Relaxed surfaces of La3Nb8O24 (C2/m)

Miller indices refer to the conventional cell with roughly a = 15.9 Å, b = 8.0 Å, c = 9.0 Å, beta = 116.3°. A slab's termination, or an adsorbate's site, needn't be the most stable one. Unless it was free, the lattice is the bulk crystal's, which may come from another functional.

A (40-1) slab with C added as an adsorbate (1 C, 6 La, 16 Nb and 48 O atoms), relaxed in RPBE with the first 40 atoms held:
71
Lattice="7.9232 0 0 3.9616 16.1139 0 0 0 23.6573" pbc="T T F"
O 1.757 6.273 6.491
O 6.167 6.273 6.491
O 6.172 9.851 6.49
O 9.675 9.851 6.49
La 7.923 8.056 6.736
Nb 2.007 5.873 8.209
Nb 5.917 5.873 8.209
Nb 5.922 10.242 8.21
Nb 9.924 10.242 8.21
O 2.05 3.946 8.292
O 5.873 3.946 8.292
O 5.909 12.176 8.306
O 9.937 12.176 8.306
O 2.014 0.011 8.435
O 5.91 0.011 8.435
O 7.923 2.006 8.376
O 3.962 14.167 8.362
O 3.962 1.883 8.52
O 7.923 14.214 8.5
O 7.923 6.06 8.644
O 3.962 6.242 8.607
O 6.212 8.064 8.639
O 9.634 8.064 8.639
O 3.962 9.893 8.609
O 7.923 10.056 8.646
Nb 1.942 1.993 8.721
Nb 5.981 1.993 8.721
Nb 5.898 14.125 8.718
Nb 9.948 14.125 8.718
La 3.962 0.004 10.549
O 1.983 6.281 10.547
O 5.94 6.281 10.547
La 7.923 8.063 10.488
O 6.013 14.221 10.547
O 9.834 14.221 10.547
O 2.051 1.902 10.551
O 5.872 1.902 10.551
La 3.962 8.06 10.61
O 5.945 9.841 10.551
O 9.901 9.841 10.551
O 3.962 5.001 12.215
Nb 1.935 5.934 12.366
Nb 5.988 5.934 12.366
Nb 5.947 10.036 12.369
Nb 9.899 10.036 12.369
O 6.371 16.077 12.424
O 9.475 16.077 12.424
O 7.923 1.583 12.602
O 5.94 8.108 12.568
O 9.906 8.108 12.568
O 3.962 9.968 12.6
O 7.923 10.066 12.64
O 7.923 13.934 12.647
O 3.962 14.346 12.611
Nb 1.947 2.133 12.724
O 3.962 2.103 12.695
Nb 5.977 2.133 12.724
O 7.923 6.284 12.653
Nb 5.933 13.895 12.706
Nb 9.913 13.895 12.706
O 1.655 3.974 12.802
O 6.268 3.974 12.802
O 5.826 12.025 12.797
O 10.02 12.025 12.797
C 3.962 6.115 12.989
La 3.962 16.056 14.335
La 7.923 16.085 14.27
O 1.93 1.52 14.518
O 5.993 1.52 14.518
O 5.913 14.5 14.501
O 9.933 14.5 14.501

A (40-1) slab with C added as an adsorbate (1 C, 6 La, 16 Nb and 48 O atoms), relaxed in RPBE with the first 40 atoms held:
71
Lattice="7.9232 0 0 3.9616 16.1139 0 0 0 23.6573" pbc="T T F"
O 1.757 6.273 6.491
O 6.167 6.273 6.491
O 6.172 9.851 6.49
O 9.675 9.851 6.49
La 7.923 8.056 6.736
Nb 2.007 5.873 8.209
Nb 5.917 5.873 8.209
Nb 5.922 10.242 8.21
Nb 9.924 10.242 8.21
O 2.05 3.946 8.292
O 5.873 3.946 8.292
O 5.909 12.176 8.306
O 9.937 12.176 8.306
O 2.014 0.011 8.435
O 5.91 0.011 8.435
O 7.923 2.006 8.376
O 3.962 14.167 8.362
O 3.962 1.883 8.52
O 7.923 14.214 8.5
O 7.923 6.06 8.644
O 3.962 6.242 8.607
O 6.212 8.064 8.639
O 9.634 8.064 8.639
O 3.962 9.893 8.609
O 7.923 10.056 8.646
Nb 1.942 1.993 8.721
Nb 5.981 1.993 8.721
Nb 5.898 14.125 8.718
Nb 9.948 14.125 8.718
La 3.962 0.004 10.549
O 1.983 6.281 10.547
O 5.94 6.281 10.547
La 7.923 8.063 10.488
O 6.013 14.221 10.547
O 9.834 14.221 10.547
O 2.051 1.902 10.551
O 5.872 1.902 10.551
La 3.962 8.06 10.61
O 5.945 9.841 10.551
O 9.901 9.841 10.551
Nb 1.98 6.005 12.404
Nb 5.96 6.014 12.359
Nb 5.936 10.068 12.361
Nb 9.897 10.196 12.418
O 6.377 16.063 12.432
O 9.504 16.071 12.407
O 3.967 9.963 12.482
O 7.914 10.076 12.538
O 7.936 1.696 12.622
O 4.034 5.97 12.616
O 7.874 6.065 12.617
O 5.929 8.084 12.643
O 3.983 14.388 12.633
O 3.974 2.081 12.651
Nb 1.974 2.169 12.717
Nb 5.967 2.172 12.705
O 10.062 12.11 12.684
Nb 5.969 13.92 12.734
O 7.933 13.936 12.691
Nb 9.95 14.02 12.706
O 6.064 4.019 12.769
O 5.825 12.024 12.8
O 1.875 3.994 12.87
C 2.016 7.891 13.091
O 9.909 8.83 13.977
La 3.965 0.004 14.291
La 0.035 0.007 14.35
O 1.964 1.522 14.522
O 5.983 1.544 14.499
O 5.921 14.518 14.529
O 9.954 14.564 14.521

A (40-1) slab with H added as an adsorbate (1 H, 6 La, 16 Nb and 48 O atoms), relaxed in RPBE with the first 41 atoms held:
71
Lattice="7.9232 0 0 3.9616 16.1139 0 0 0 23.6573" pbc="T T F"
O 1.948 1.569 6.665
O 5.975 1.569 6.665
O 5.909 14.546 6.664
O 9.937 14.546 6.664
La 3.962 0.008 6.893
La 7.923 0.007 6.902
O 1.888 4.094 8.39
O 6.035 4.094 8.39
O 5.851 12.027 8.391
O 9.995 12.027 8.391
O 7.923 1.797 8.548
O 3.962 2.15 8.496
Nb 1.975 2.194 8.462
Nb 5.949 2.194 8.462
O 7.923 6.161 8.544
O 2.006 8.059 8.541
O 5.917 8.059 8.541
O 7.923 10.031 8.519
Nb 5.937 13.929 8.459
Nb 9.91 13.929 8.459
O 7.923 13.969 8.501
O 3.962 14.325 8.549
O 3.962 6.081 8.551
O 3.962 9.97 8.566
O 2.376 0.001 8.74
O 5.548 0.001 8.74
Nb 1.971 6.039 8.795
Nb 5.952 6.039 8.795
Nb 5.944 10.083 8.792
Nb 9.902 10.083 8.792
La 3.962 8.06 10.547
La 3.962 0.004 10.608
O 2.051 1.902 10.606
O 5.872 1.902 10.606
O 1.983 6.281 10.61
O 5.94 6.281 10.61
O 5.945 9.841 10.606
O 9.901 9.841 10.606
O 6.013 14.221 10.61
O 9.834 14.221 10.61
La 7.923 8.063 10.669
Nb 1.949 1.995 12.43
Nb 5.986 1.976 12.435
Nb 9.94 14.126 12.438
Nb 5.89 14.167 12.43
O 7.926 6.073 12.521
O 3.963 6.25 12.536
O 6.218 8.085 12.493
O 9.608 8.088 12.522
O 3.956 1.89 12.645
O 3.974 9.878 12.571
O 7.897 10.097 12.64
O 1.998 0.002 12.717
O 5.917 0.005 12.725
O 7.915 14.181 12.677
O 7.925 2.02 12.78
Nb 5.92 10.245 12.77
O 5.881 12.102 12.76
O 3.965 14.141 12.81
O 2.055 3.961 12.863
O 5.873 3.96 12.885
Nb 2.026 5.859 12.921
Nb 5.921 5.858 12.931
O 9.951 12.155 12.86
Nb 9.935 10.246 12.958
La 7.971 8.002 14.387
O 1.779 6.281 14.648
O 6.159 6.313 14.649
O 6.051 9.824 14.74
O 9.73 9.836 14.687
H 5.215 9.567 15.166

A (40-1) slab (6 La, 16 Nb and 48 O atoms), relaxed in RPBE with the first 41 atoms held:
70
Lattice="7.9232 0 0 3.9616 16.1139 0 0 0 23.6573" pbc="T T F"
O 1.948 1.569 6.665
O 5.975 1.569 6.665
O 5.909 14.546 6.664
O 9.937 14.546 6.664
La 3.962 0.008 6.893
La 7.923 0.007 6.902
O 1.888 4.094 8.39
O 6.035 4.094 8.39
O 5.851 12.027 8.391
O 9.995 12.027 8.391
O 7.923 1.797 8.548
O 3.962 2.15 8.496
Nb 1.975 2.194 8.462
Nb 5.949 2.194 8.462
O 7.923 6.161 8.544
O 2.006 8.059 8.541
O 5.917 8.059 8.541
O 7.923 10.031 8.519
Nb 5.937 13.929 8.459
Nb 9.91 13.929 8.459
O 7.923 13.969 8.501
O 3.962 14.325 8.549
O 3.962 6.081 8.551
O 3.962 9.97 8.566
O 2.376 0.001 8.74
O 5.548 0.001 8.74
Nb 1.971 6.039 8.795
Nb 5.952 6.039 8.795
Nb 5.944 10.083 8.792
Nb 9.902 10.083 8.792
La 3.962 8.06 10.547
La 3.962 0.004 10.608
O 2.051 1.902 10.606
O 5.872 1.902 10.606
O 1.983 6.281 10.61
O 5.94 6.281 10.61
O 5.945 9.841 10.606
O 9.901 9.841 10.606
O 6.013 14.221 10.61
O 9.834 14.221 10.61
La 7.923 8.063 10.669
Nb 2.022 2.04 12.435
Nb 6.066 1.965 12.436
Nb 9.871 14.084 12.438
Nb 5.814 14.162 12.44
O 7.924 6.062 12.517
O 6.228 8.062 12.532
O 9.652 8.061 12.52
O 7.929 10.055 12.516
O 3.962 6.24 12.559
O 3.968 9.888 12.556
O 5.893 0.032 12.716
O 3.927 1.892 12.652
O 7.962 14.197 12.672
O 5.995 16.095 12.719
O 7.931 1.991 12.797
O 2.036 3.96 12.84
O 9.955 12.162 12.832
O 3.954 14.178 12.81
O 5.87 3.933 12.874
Nb 5.911 5.852 12.945
Nb 9.929 10.212 12.949
Nb 5.925 10.267 12.945
O 5.912 12.186 12.869
Nb 1.999 5.909 12.95
La 7.874 8.058 14.428
O 1.749 6.284 14.67
O 6.161 6.259 14.665
O 9.675 9.842 14.669
O 6.17 9.865 14.666

A (10-1) slab (9 La, 24 Nb and 72 O atoms), relaxed in r2SCAN:
105
Lattice="7.8357 0 0 0 14.2324 0 0 0 28.8432" pbc="T T F"
O 6.664 6.498 7.339
O 1.483 5.229 7.798
La 7.267 4.16 8.002
O 5.837 9.559 8.072
O 3.943 6.997 8.191
Nb 5.715 7.677 8.318
O 6.2 12.737 8.279
O 1.561 13.102 8.374
O 6.36 1.948 8.926
Nb 2.534 6.008 9.041
Nb 5.914 11.22 9.22
O 0.102 11.033 9.44
O 3.897 11.384 9.431
Nb 1.952 11.708 9.432
O 0.864 2.918 9.524
La 7.512 14.177 9.626
O 5.972 4.4 9.714
O 1.526 7.241 10
O 6.211 7.366 10.036
O 2.937 4.679 10.192
O 3.869 2.261 10.375
Nb 5.647 2.718 10.504
Nb 2.08 2.818 10.857
O 2.038 10.008 10.87
O 5.845 10.028 10.922
O 6.202 12.611 10.944
O 1.711 12.663 11.02
O 1.676 1.062 11.48
O 6.248 1.064 11.468
O 3.898 8.092 11.593
Nb 1.96 8.235 11.639
Nb 5.961 8.176 11.843
O 0.01 8.524 12.029
La 7.806 11.061 12.126
La 3.96 11.009 12.174
O 5.999 3.637 12.286
O 1.629 3.74 12.409
O 3.94 13.652 12.527
O 5.845 6.554 12.85
Nb 1.975 13.819 12.829
Nb 5.907 13.857 12.775
O 1.979 6.637 12.871
O 0.012 13.634 12.933
O 2.304 9.333 13.346
O 5.474 9.298 13.361
O 2.008 11.964 13.517
O 5.826 11.963 13.541
Nb 5.846 4.778 13.722
O 3.895 4.86 13.834
Nb 1.87 5.001 13.859
O 7.79 5.035 14.238
O 2.149 0.609 14.422
O 5.742 0.609 14.422
La 3.874 7.725 14.422
O 7.79 10.415 14.605
Nb 1.87 10.449 14.984
O 3.895 10.59 15.009
Nb 5.846 10.672 15.122
O 2.008 3.486 15.326
O 5.826 3.487 15.302
O 2.304 6.117 15.497
O 5.474 6.152 15.482
O 0.012 1.817 15.91
Nb 1.975 1.631 16.014
O 1.979 8.813 15.973
O 5.845 8.896 15.994
Nb 5.907 1.593 16.068
O 3.94 1.798 16.316
O 1.629 11.71 16.434
O 5.999 11.814 16.557
La 3.96 4.441 16.669
La 7.806 4.389 16.718
O 0.01 6.926 16.814
Nb 5.961 7.275 17
Nb 1.96 7.216 17.204
O 3.898 7.358 17.25
O 1.676 0.156 17.363
O 6.248 0.154 17.375
O 1.711 2.787 17.824
O 6.202 2.839 17.899
O 5.845 5.422 17.922
O 2.038 5.443 17.973
Nb 2.08 12.633 17.986
Nb 5.647 12.732 18.339
O 3.869 13.189 18.468
O 2.937 10.772 18.651
O 6.211 8.084 18.807
O 1.526 8.209 18.843
O 5.972 11.05 19.129
La 7.512 1.273 19.218
O 0.864 12.533 19.32
Nb 1.952 3.743 19.411
O 3.897 4.066 19.412
O 0.102 4.418 19.403
Nb 5.914 4.23 19.623
Nb 2.534 9.443 19.803
O 6.36 13.503 19.918
O 1.561 2.349 20.469
Nb 5.715 7.773 20.526
O 6.2 2.713 20.564
O 3.943 8.454 20.652
O 5.837 5.892 20.771
La 7.267 11.29 20.841
O 1.483 10.222 21.046
O 6.664 8.953 21.504

A (42-1) slab (12 La, 32 Nb and 96 O atoms), relaxed in r2SCAN with the first 54 atoms held:
140
Lattice="9.7159 0 0 -2.9642 18.2115 0 0 0 26.7398" pbc="T T F"
O 8.199 2.183 11.802
O 5.063 6.68 11.867
O 5.115 13.585 11.893
Nb 6.631 14.746 11.942
Nb 0.324 17.126 11.945
La 0 0 11.983
O 4.858 0 11.983
Nb 6.428 1.085 12.021
Nb 0.121 3.466 12.024
La 6.53 4.57 11.96
Nb 3.231 5.675 11.985
Nb 6.645 8.047 11.978
O -1.482 9.106 11.983
Nb 0.106 10.164 11.988
Nb 3.521 12.536 11.98
La 0.221 13.641 12.006
O 1.637 4.626 12.073
O 1.689 11.532 12.099
O -1.447 16.029 12.164
O 7.44 0.033 13.315
O 0.76 2.147 13.312
O 5.857 2.439 13.322
O 8.732 4.445 13.316
O 4.297 4.671 13.37
O 7.215 6.706 13.37
O 2.78 6.932 13.424
O 5.655 8.938 13.418
O 1.036 9.231 13.427
O 4.072 11.345 13.425
O -0.571 11.445 13.353
O 2.587 13.644 13.351
O -2.045 13.778 13.372
O 0.876 15.81 13.368
O 5.961 15.944 13.389
O -0.597 18.144 13.387
O 0.279 13.56 14.575
O -2.857 18.057 14.641
O 0.159 6.751 14.667
Nb 1.675 7.911 14.716
Nb 5.084 10.292 14.719
La -1.39 15.947 14.734
Nb 1.69 1.213 14.751
O 3.278 2.271 14.757
Nb 4.866 3.33 14.762
Nb 8.281 5.702 14.754
La 4.982 6.807 14.78
La 1.796 11.377 14.757
O 6.654 11.377 14.757
Nb -1.492 12.462 14.795
Nb 1.917 14.843 14.798
O 3.433 16.003 14.846
Nb 5.027 17.053 14.759
O 6.449 4.698 14.873
O 3.313 9.195 14.938
O 6.187 2.462 7.922
O 8.668 4.208 7.914
O 4.376 4.805 8.006
O 7.061 6.688 7.973
O 2.2 8.606 8.035
O 4.42 10.202 7.969
O -0.145 11.521 8.005
O 2.342 13.283 7.951
O 5.325 17.761 8.033
O 0.701 1.18 8.085
La 2.095 11.049 8.513
O 3.466 2.15 8.826
O 6.745 11.828 8.827
O 3.072 15.967 8.779
La 8.225 2.197 8.946
Nb 8.17 5.615 8.947
O -0.064 14.062 8.949
Nb 4.996 3.368 8.952
O 0.062 6.743 8.981
La 5.092 6.65 9.187
Nb -1.181 12.493 9.165
Nb 1.797 14.568 9.152
Nb 4.668 16.835 9.348
Nb 1.922 1.31 9.353
Nb 5.391 10.623 9.383
Nb 1.451 7.824 9.452
O 6.486 4.649 9.58
O 5.805 9.068 10.348
O 3.976 11.395 10.336
O 2.764 6.928 10.423
O 1.043 9.414 10.367
O 7.403 0.064 10.52
O 5.979 16.044 10.504
O -0.831 18.026 10.515
O 0.812 2.181 10.58
O 5.843 2.333 10.643
O 8.896 4.404 10.619
O -0.507 11.594 10.638
O 2.385 13.566 10.601
O 4.108 4.585 10.68
O 7.328 6.819 10.673
O -2.035 13.764 10.667
O 0.935 15.831 10.661
O 4.184 4.558 16.066
O 7.403 6.792 16.06
O 2.616 6.973 16.121
O 5.669 9.044 16.097
O -2.103 13.758 16.078
O 0.867 15.824 16.072
O 6.163 16.023 16.139
O -0.661 17.995 16.101
O 0.984 9.197 16.16
O 4.109 11.313 16.219
O -0.337 11.562 16.224
O 2.569 13.544 16.236
O 8.748 4.45 16.317
O 0.752 1.964 16.373
O 5.707 2.309 16.392
O 4.572 18.194 16.404
O 5.025 6.728 17.16
Nb 0.345 3.554 17.288
Nb 6.12 0.754 17.357
Nb -0.126 10.068 17.387
Nb 3.88 12.754 17.392
La 6.42 4.728 17.553
Nb 6.75 15.02 17.587
Nb 0.013 17.096 17.575
O 1.734 4.634 17.758
Nb 3.342 5.762 17.793
Nb 6.516 8.009 17.788
La 3.287 9.18 17.794
O -1.105 15.527 17.79
O 8.045 9.227 17.914
O 1.803 17.761 17.913
O 5.476 13.622 17.961
La 9.417 0.328 18.227
O -0.404 2.771 18.705
O 7.136 6.572 18.734
O 1.095 10.198 18.655
O 3.222 11.828 18.707
O -1.023 18.067 18.735
O 7.092 1.175 18.771
O 4.451 4.689 18.766
O 2.843 7.169 18.826
O 5.324 8.915 18.817
O 6.205 16.305 18.788

A (20-1) slab (6 La, 16 Nb and 48 O atoms), relaxed in r2SCAN with the first 33 atoms held:
70
Lattice="7.8357 0 0 3.9178 8.8909 0 0 0 29.7303" pbc="T T F"
O 3.918 0.651 12.218
O 7.836 0.864 12.269
Nb 1.989 1.009 12.279
Nb 5.846 1.009 12.279
O 5.878 5.558 12.359
O 9.793 5.558 12.359
O 2.085 2.708 13.146
O 5.75 2.708 13.146
La 3.918 7.17 13.118
La 7.836 7.136 13.174
O 5.875 8.749 13.934
O 9.796 8.749 13.934
Nb 1.989 4.407 14.013
Nb 5.846 4.407 14.013
O 7.836 4.552 14.024
O 3.918 4.764 14.074
O 6.087 6.303 14.865
O 9.584 6.303 14.865
O 3.918 7.906 15.63
O 7.836 8.002 15.727
O 1.879 3.757 15.85
O 5.956 3.757 15.85
Nb 5.854 8.135 15.853
Nb 9.818 8.135 15.853
O 1.959 0.97 16.669
O 5.877 0.97 16.669
La 7.836 5.415 16.669
Nb 1.982 2.696 17.484
Nb 5.854 2.696 17.484
O 5.956 7.074 17.487
O 9.715 7.074 17.487
O 7.836 2.828 17.61
O 3.918 2.925 17.707
O 1.239 1.931 7.844
O 6.596 1.929 7.845
O 3.917 2.96 8.355
O 5.555 7.415 8.859
O 10.108 7.417 8.861
Nb 2.141 2.914 8.975
Nb 5.693 2.913 8.975
La 7.834 0.117 9.264
O 6.264 4.647 9.364
O 9.403 4.648 9.363
Nb 5.883 6.361 10.299
Nb 9.768 6.364 10.298
O 1.894 1.799 10.449
O 5.941 1.798 10.449
O 3.917 6.109 10.61
O 7.834 6.589 10.666
O 5.641 8.068 11.417
O 10.028 8.067 11.419
O 9.587 4.548 18.347
O 6.093 4.477 18.441
O 3.964 6.135 19.261
O 7.852 6.263 19.349
Nb 9.882 6.307 19.285
O 5.889 2.06 19.441
O 1.983 2.175 19.521
Nb 5.913 6.512 19.462
La 3.979 3.831 20.143
La 7.865 3.834 20.153
O 9.873 8.005 20.257
O 5.848 8.071 20.498
Nb 5.918 0.83 20.832
O 5.882 5.101 20.848
O 9.861 5.058 20.768
Nb 2.036 1.17 21.16
O 4.132 1.276 21.354
O 7.636 1.327 21.377
O 1.958 2.432 22.357

A (100) slab (6 La, 16 Nb and 48 O atoms), relaxed in r2SCAN with the first 32 atoms held:
70
Lattice="7.8357 0 0 0 8.886 0 0 0 29.7381" pbc="T T F"
O 0 8.056 12.248
O 3.918 8.192 12.231
Nb 1.982 7.875 12.276
Nb 5.854 7.875 12.276
O 1.957 3.33 12.362
O 5.878 3.33 12.362
La 0 1.722 13.117
O 1.959 6.177 13.147
O 5.877 6.177 13.147
La 3.918 1.746 13.178
O 1.96 0.137 13.932
O 5.875 0.137 13.932
O 3.918 4.298 14.047
Nb 1.936 4.479 14.018
Nb 5.9 4.479 14.018
O 0 4.162 14.064
O 2.169 2.579 14.869
O 5.667 2.579 14.869
O 0 1.013 15.607
O 3.918 0.844 15.745
Nb 1.928 0.747 15.853
Nb 5.907 0.747 15.853
O 2.039 5.127 15.856
O 5.797 5.127 15.856
La 3.918 3.468 16.672
O 1.832 7.911 16.672
O 6.003 7.911 16.672
O 2.039 1.808 17.488
O 5.797 1.808 17.488
Nb 1.928 6.188 17.491
Nb 5.907 6.188 17.491
O 3.918 6.091 17.599
O 1.233 6.927 7.803
O 6.603 6.931 7.805
O 3.918 6.014 8.364
O 1.72 1.4 8.853
O 6.118 1.402 8.851
Nb 2.142 5.991 8.972
Nb 5.694 5.992 8.972
La 0.001 8.763 9.163
O 1.655 4.234 9.371
O 6.181 4.236 9.369
Nb 1.953 2.49 10.288
Nb 5.886 2.489 10.287
O 1.841 7.124 10.421
O 5.992 7.122 10.423
O 3.918 2.591 10.493
O 0 2.408 10.701
O 1.922 0.839 11.463
O 5.914 0.838 11.461
O 0.019 5.888 17.832
O 2.268 4.32 18.345
O 5.627 4.413 18.496
O 7.785 2.785 19.246
Nb 1.846 2.627 19.282
O 3.903 2.557 19.384
O 5.848 6.899 19.44
Nb 5.833 2.311 19.457
O 1.984 6.758 19.463
O 1.84 0.865 20.206
La 3.967 5.006 20.18
La 7.628 5.067 20.309
O 5.995 0.75 20.491
O 1.873 3.901 20.792
Nb 1.922 8.046 20.811
O 5.851 3.609 20.869
Nb 5.765 7.717 21.132
O 0.218 7.556 21.396
O 3.736 7.644 21.378
O 5.943 6.153 22.013
